Relaxed structures: amorphous Ge36Si16Se48

A learned potential made each cell by melting and quenching, and set its density. DFT then relaxed only the atoms.

A cell of the glass (Ge29Se39Si13), relaxed in r2SCAN-D3:
81
Lattice="13.1325 0 0 0 13.1325 0 0 0 13.1325" pbc="T T T"
Ge 11.407 7.643 0.098
Se 0.278 10.983 0.148
Ge 3.425 7.117 0.342
Si 1.957 12.595 0.259
Ge 5.718 12.989 0.271
Si 12.797 3.045 0.422
Si 8.164 7.437 0.367
Ge 11.311 12.559 0.587
Se 6.741 3.265 0.692
Ge 3.229 4.677 1.066
Se 10.739 2.467 1.215
Se 9.619 8.912 1.476
Se 6.462 6.892 1.752
Ge 0.907 4.584 1.885
Se 1.94 8.284 2.086
Ge 4.908 3.247 2.247
Ge 4.648 0.752 2.342
Ge 12.968 6.889 2.432
Se 2.197 0.197 2.469
Se 6.007 10.536 3.317
Se 8.138 0.555 3.555
Ge 7.621 5.811 3.656
Ge 2.089 10.977 3.728
Se 12.757 10.562 3.757
Se 1.189 3.219 3.944
Si 6.048 12.743 4.037
Ge 2.815 6.955 4.148
Se 10.748 4.343 4.216
Se 5.874 4.04 4.381
Se 11.586 0.808 4.693
Si 12.882 4.529 5.046
Se 0.327 6.744 5.015
Se 6.233 7.353 5.154
Si 6.927 9.558 5.171
Se 9.205 9.712 5.231
Si 9.435 0.477 5.457
Si 12.588 12.022 5.466
Se 3.171 8.95 5.611
Ge 3.841 4.841 5.745
Se 1.657 12.262 6.076
Se 5.484 12.874 6.246
Si 10.143 4.043 6.409
Se 3.785 2.47 6.621
Si 9.436 11.527 6.636
Se 9.205 6.004 6.925
Se 8.957 2.179 7.009
Ge 6.215 10.777 7.132
Se 12.376 4.067 7.325
Ge 5.377 6.252 7.346
Se 11.587 11.245 7.378
Ge 1.816 1.213 7.459
Si 3.845 8.118 7.621
Ge 12.483 1.578 8.059
Se 1.854 7.41 8.487
Se 8.105 11.406 8.456
Ge 7.48 5.924 8.688
Se 4.618 9.986 8.746
Ge 4.286 2.573 9.085
Se 3.133 0.379 9.268
Se 8.191 7.98 9.676
Ge 6.623 1.978 9.866
Ge 2.422 3.805 10.126
Se 7.842 4.134 10.167
Ge 0.497 2.286 10.26
Si 2.555 6.13 10.256
Se 4.801 6.222 10.575
Ge 12.757 11.291 10.827
Se 11.021 9.446 11.078
Se 11.036 0.082 11.288
Se 12.145 3.941 11.444
Ge 4.621 8.523 11.533
Si 7.103 8.493 11.664
Ge 10.063 2.439 11.951
Se 1.397 6.866 12.074
Se 7.53 10.721 12.051
Ge 5.462 2.005 12.172
Ge 3.217 3.078 12.33
Ge 1.271 1.559 12.5
Se 3.799 11.58 12.623
Ge 9.805 10.634 12.82
Se 9.7 5.889 12.896

A cell of the glass (Ge29Se39Si13), relaxed in r2SCAN-D3:
81
Lattice="13.1325 0 0 0 13.1325 0 0 0 13.1325" pbc="T T T"
Se 10.759 9.66 0.124
Si 0.864 6.045 0.173
Si 2.087 8 0.531
Si 4.067 0.773 0.713
Ge 7.61 2.235 0.871
Ge 10.036 2.216 1.087
Ge 0.914 2.661 1.133
Ge 10.839 4.514 1.053
Ge 10.225 11.841 1.105
Se 4.042 7.267 1.35
Ge 7.716 11.235 1.346
Se 3.359 2.811 1.414
Se 2.248 12.433 1.365
Ge 6.298 0.283 1.608
Ge 8.458 8.116 1.676
Se 6.837 4.295 1.784
Ge 0.023 4.828 2.118
Ge 8.871 5.568 2.08
Se 1.038 9.272 2.145
Ge 0.568 0.76 2.641
Se 4.803 10.244 2.739
Si 11.598 12.707 2.905
Si 2.603 10.724 2.958
Se 10.492 1.543 3.402
Se 6.563 7.586 3.568
Se 9.98 8.681 3.598
Se 5.521 0.7 3.88
Ge 0.453 6.765 4.329
Se 9.314 5.12 4.485
Si 5.462 11.645 4.47
Se 2.625 5.693 4.56
Si 8.06 8.945 4.749
Se 11.816 11.409 4.739
Se 1.284 1.231 4.84
Se 7.697 11.206 4.798
Ge 7.913 2.939 4.981
Si 7.434 6.182 5.224
Ge 2.132 10.918 5.357
Se 5.816 4.557 5.583
Ge 3.664 7.593 5.592
Si 0.416 12.494 5.873
Se 12.144 5.854 6.119
Se 1.514 8.751 6.153
Se 4.268 11.374 6.349
Se 7.826 7.826 6.763
Se 8.574 3.206 7.399
Se 2.122 4.24 7.616
Si 6.448 3.826 7.793
Si -0.001 5.027 7.938
Ge 12.594 0.077 8.019
Ge 10.567 9.351 8.003
Se 9.162 11.494 8.049
Ge 4.254 7.027 8.183
Se 5.241 1.997 8.313
Se 11.773 3.348 8.694
Se 1.835 0.499 8.82
Se 6.176 5.642 9.119
Se 5.055 9.138 9.089
Se 12.488 10.878 9.242
Se 13.032 6.808 9.442
Ge 2.136 2.876 9.579
Si 10.432 11.671 9.881
Se 9.508 8.331 10.082
Ge 7.55 0.357 10.433
Ge 3.088 6.981 10.5
Se 10.131 0.723 10.581
Ge 4.481 2.917 10.551
Ge 13.106 3.277 10.664
Ge 1.667 12.633 11.118
Ge 12.591 5.562 11.425
Si 9.537 10.156 11.374
Se 4.045 0.455 11.536
Ge 4.981 8.732 11.49
Se 2.313 9.07 11.612
Se 7.375 2.516 11.663
Se 7.489 11.21 11.94
Se 2.634 5.088 12.05
Se 10.313 5.538 12.083
Ge 0.245 1.392 12.192
Ge 4.965 6.108 12.509
Ge 11.119 0.52 12.811

A cell of the glass (Ge29Se38Si13), relaxed in r2SCAN-D3:
80
Lattice="13.072 0 0 0 13.072 0 0 0 13.072" pbc="T T T"
Se 0.181 9.815 0.049
Ge 7.707 1.537 0.174
Se 11.346 3.438 0.415
Si 10.349 5.472 0.439
Si 1.771 11.393 0.521
Ge 4.693 3.212 0.643
Se 10.638 12.644 0.71
Se 5.636 0.327 0.805
Se 3.867 5.698 0.903
Se 3.625 10.219 1.115
Se 2.385 2.354 1.216
Se 8.204 5.607 1.213
Se 11.464 7.215 1.404
Ge 1.679 4.713 1.994
Ge 7.777 10.021 2.045
Ge 8.343 2.864 2.294
Se 5.969 8.362 2.346
Se 0.937 12.427 2.36
Ge 9.66 8.415 2.583
Se 5.813 3.02 2.987
Ge 2.704 0.825 3.064
Ge 8.786 6.327 3.46
Se 11.92 4.17 3.619
Ge 7.432 11.829 3.907
Ge 8.833 0.946 3.979
Ge 5.03 12.85 3.968
Se 0.848 7.453 4.107
Ge 6.55 6.916 4.179
Se 10.876 9.565 4.265
Ge 2.588 4.392 4.425
Se 11.131 0.318 4.549
Ge 5.083 4.778 4.531
Se 4.183 10.592 4.611
Si 10.638 5.612 4.851
Ge 12.398 2.273 5.034
Ge 1.852 2.031 5.062
Si 11.892 7.733 5.17
Ge 1.926 11.137 5.451
Si 1.573 6.068 5.818
Ge 6.407 10.405 5.771
Ge 8.304 2.382 5.974
Ge 4.917 0.914 6.249
Ge 5.951 3.168 6.194
Se 6.991 8.111 6.204
Ge 2.543 0.223 6.642
Si 9.87 4.174 6.558
Se 3.336 7.355 6.773
Si 12.67 8.566 7.24
Ge 1.852 9.336 7.197
Se 11.803 3.106 7.27
Se 11.867 10.717 7.601
Si 6.409 0.153 7.95
Se 8.507 1.069 8.016
Ge 0.521 5.178 7.97
Se 6.361 10.943 8.102
Se 9.07 5.365 8.285
Se 5.808 4.359 8.39
Se 1.203 0.599 8.559
Ge 3.334 5.476 8.659
Se 12.416 7.089 8.905
Si 0.376 11.566 9.083
Se 1.983 10.009 9.509
Se 5.26 0.691 9.898
Ge 9.475 3.706 10.106
Si 5.435 2.941 10.163
Se 4.093 6.929 10.484
Se 12.278 12.53 10.796
Se 3.258 3.33 10.981
Ge 12.261 4.154 11.22
Se 10.271 5.893 11.266
Se 6.002 10.375 11.418
Se 7.139 3.526 11.607
Ge 9.064 0.005 11.842
Si 2.997 5.503 11.84
Se 9.835 9.561 11.814
Se 2.692 12.597 11.864
Se 0.806 5.949 12.023
Si 11.477 11.065 12.387
Ge 8.01 10.972 12.678
Si 4.611 11.647 12.691

A cell of the glass (Ge29Se39Si13), relaxed in r2SCAN-D3:
81
Lattice="13.1325 0 0 0 13.1325 0 0 0 13.1325" pbc="T T T"
Se 10.196 7.438 0.01
Si 4.52 8.664 0.142
Se 3.759 10.872 0.312
Ge 0.687 11.892 0.512
Si 2.691 1.546 0.872
Se 7.449 4.498 0.904
Ge 6.813 8.569 0.93
Ge 8.996 0.974 1.12
Se 4.968 1.307 1.121
Ge 1.942 3.939 1.06
Ge 8.589 10.306 1.223
Se 3.278 7.463 1.658
Se 12.068 10.365 1.767
Ge 7.51 12.342 2.132
Se 1.508 0.111 2.281
Ge 4.93 12.436 2.518
Se 0.233 3.776 2.959
Se 10.647 1.11 3.13
Se 10.059 4.805 3.122
Se 4.221 4.257 3.264
Se 6.556 8.318 3.317
Ge 10.112 10.202 3.286
Si 4.28 8.204 3.613
Se 7.299 2.408 3.72
Ge 6.64 4.972 3.698
Se 12.641 7.602 3.836
Ge 9.183 12.39 3.997
Si 9.485 2.876 4.178
Se 3.153 10.025 4.331
Ge 11.394 5.869 4.838
Si 0.995 3.581 5.044
Si 11.082 8.816 5.027
Se 4.673 0.62 5.104
Ge 3.223 4.371 5.367
Ge 4.279 6.748 5.615
Se 0.946 1.409 5.82
Se 9.752 7.202 5.923
Ge 6.786 1.408 6.065
Ge 4.834 10.379 6.141
Se 6.458 5.746 6.181
Si 8.702 12.94 6.268
Se 9.701 3.22 6.365
Se 12.725 4.765 6.465
Se 12.06 10.054 6.724
Ge 3.069 1.218 6.936
Ge 1.967 6.963 7.045
Se 8.303 10.82 7.154
Ge 10.538 1.059 7.393
Ge 4.121 3.445 7.43
Se 4.205 8.253 7.543
Ge 6.578 3.528 7.59
Ge 3.784 12.102 7.834
Si 10.272 10.241 8.197
Se 5.794 0.154 8.571
Ge 2.86 5.193 8.694
Se 1.221 3.509 9.291
Se 9.497 8.469 9.374
Se 11.296 11.831 9.528
Se 9.202 1.621 9.711
Se 2.964 11.009 9.829
Ge 6.002 4.222 10.321
Se 11.105 5.125 10.486
Se 7.603 6.042 10.623
Si 9.609 12.76 10.77
Si 0.152 4.572 10.944
Ge 11.351 7.83 10.92
Ge 6.071 0.021 10.964
Si 3.32 5.911 10.991
Se 4.353 8.009 11.093
Se 7.795 11.426 11.133
Ge 7.284 2.236 11.247
Si 3.852 12.212 11.519
Se 1.189 6.487 11.632
Se 2.295 0.734 11.823
Se 4.338 4.352 12.249
Se 13.032 3.047 12.637
Se 10.73 0.023 12.747
Ge 10.596 10.212 12.838
Ge 7.886 6.583 12.904
Si 8.852 3.001 12.951
Ge 10.901 4.523 12.99

A cell of the glass (Ge29Se39Si13), relaxed in r2SCAN-D3:
81
Lattice="13.1325 0 0 0 13.1325 0 0 0 13.1325" pbc="T T T"
Ge 0.95 3.8 0.23
Se 6.592 8.718 0.44
Se 3.109 2.534 0.554
Se 2.37 6.138 0.827
Se 6.765 0.723 1.137
Se 0.034 9.584 1.307
Ge 10.422 9.212 1.429
Se 6.988 5.126 1.633
Se 10.028 11.478 1.968
Si 1.375 7.756 2.138
Se 11.176 5.858 2.201
Ge 3.467 4.48 2.59
Ge 9.444 7.512 2.935
Se 1.347 3.385 3.419
Ge 12.802 7.025 3.543
Se 4.485 10.017 3.506
Se 2.166 13.045 3.722
Si 2.846 8.433 3.893
Ge 10.005 3.657 3.971
Ge 11.128 11.087 4.116
Ge 12.155 0.318 4.434
Se 5.392 1.89 4.472
Ge 11.151 8.558 4.548
Ge 0.384 5.109 4.809
Se 3.818 6.531 4.81
Si 3.037 11.242 4.792
Se 9.772 1.218 4.871
Se 7.796 4.579 4.875
Se 1.562 9.618 5.401
Ge 6.252 12.688 5.357
Ge 3.204 1.297 5.48
Se 7.536 8.22 5.562
Se 9.128 11.232 5.708
Ge 11.437 4.47 5.852
Ge 2.237 5.273 6.344
Si 8.188 6.151 6.462
Ge 6.198 2.908 6.628
Se 3.992 12.263 6.652
Se 13.105 12.826 6.713
Ge 9.399 0.198 6.986
Ge 11.467 8.557 7.004
Si 9.183 9.25 6.978
Ge 3.508 3.24 7.133
Ge 10.474 6.298 7.198
Se 12.719 3.126 7.386
Se 7.054 0.352 7.603
Ge 5.966 8.648 7.675
Se 6.352 5.983 7.894
Se 1.584 6.516 8.241
Ge 11.529 0.056 8.413
Se 7.906 9.588 8.839
Ge 12.943 4.937 8.997
Se 9.605 3.773 9.123
Si 2.774 2.906 9.461
Se 1.667 10.753 9.531
Ge 7.015 4.182 9.574
Ge 10.743 5.993 9.637
Se 11.007 11.179 9.615
Se 3.821 1.002 10.262
Ge 12.279 1.49 10.373
Se 4.418 8.287 10.428
Se 4.069 4.517 10.602
Ge 0.763 3.411 10.675
Si 12.932 11.172 10.836
Se 7.954 1.02 10.877
Ge 10.03 2.343 11.042
Si 2.414 9.21 11.035
Se 5.942 11.571 11.197
Se 0.741 7.628 11.274
Se 7.682 5.801 11.394
Si 4.475 2.568 11.801
Se 13.078 13.083 12.046
Si 5.169 9.714 12.145
Se 10.39 8.757 12.174
Si 12.579 9.256 12.177
Si 6.716 2.156 12.546
Ge 7.89 12.2 12.675
Si 7.915 4.134 12.989
Ge 5.676 6.441 13.003
Se 10.112 3.466 13.13
Se 3.055 10.062 13.06

A cell of the glass (Ge29Se39Si13), relaxed in r2SCAN-D3:
81
Lattice="13.1325 0 0 0 13.1325 0 0 0 13.1325" pbc="T T T"
Se 5.235 2.923 0.401
Se 8.866 12.926 0.708
Se 4.627 9.5 0.783
Si 2.714 6.246 0.948
Ge 8.747 2.306 1.245
Se 11.154 2.564 1.346
Ge 8.429 7.998 1.34
Se 10.415 9.712 1.345
Se 9.95 6.02 1.448
Ge 4.364 1.034 1.768
Ge 12.263 6.473 1.863
Si 2.983 8.46 1.924
Se 1.168 9.863 1.883
Se 2.109 1.727 2.398
Si 10.033 11.745 2.415
Se 5.644 6.093 2.524
Se 12.185 12.402 2.755
Ge 3.435 4.961 2.856
Ge 12.351 8.76 2.865
Ge 5.372 10.565 2.891
Ge 11.42 1.409 3.494
Ge 7.941 2.276 3.583
Se 7.359 9.03 3.722
Ge 5.694 1.364 3.832
Ge 13.003 5.202 3.956
Se 3.781 8.912 4.147
Si 5.702 7.563 4.188
Se 8.791 11.82 4.297
Ge 4.586 3.461 4.416
Se 2.066 6.039 4.509
Se 8.246 4.419 4.596
Si 1.729 1.594 4.662
Si 12.886 2.824 4.72
Ge 9.419 0.935 4.904
Ge 11.26 9.401 5.111
Se 9.925 7.28 5.283
Se 1.67 12.56 5.253
Se 5.522 12.898 5.485
Si 6.241 4.546 5.745
Ge 11.971 6.347 5.917
Se 3.061 2.787 6.163
Se 0.206 8.365 6.193
Se 5.842 6.735 6.295
Ge 12.009 2.609 6.987
Se 11.739 11.703 7.021
Ge 4.636 1.093 7.414
Ge 9.912 1.325 7.379
Si 0.649 12.601 7.351
Ge 5.952 3.268 7.712
Ge 11.922 4.889 7.943
Se 0.586 1.542 8.308
Ge 8.33 3.088 8.304
Se 9.514 5.286 8.322
Ge 12.742 9.822 8.427
Se 8.119 9.484 8.623
Se 1.742 11.136 8.639
Se 2.94 5.829 9.072
Ge 9.333 12.913 9.499
Ge 0.222 6.284 9.632
Ge 4.761 4.142 9.884
Se 4.489 9.11 10.044
Si 6.721 8.639 10.273
Se 3.146 2.27 10.429
Se 6.966 6.416 10.437
Si 9.42 9.622 10.525
Se 10.924 11.331 10.647
Se 6.601 0.672 10.732
Ge 8.024 2.636 10.764
Se 10.342 1.733 10.858
Ge 9.352 5.739 10.868
Si 3.332 7.249 10.852
Se 10.715 7.8 10.953
Se 12.933 4.772 11.513
Si 4.705 1.435 11.785
Se 1.417 8.187 11.792
Se 7.66 9.858 11.996
Se 4.382 6.118 12.53
Ge 11.185 0.338 12.82
Ge 7.604 4.014 12.842
Si 0.631 6.268 13.02
Se 3.926 12.794 13.003
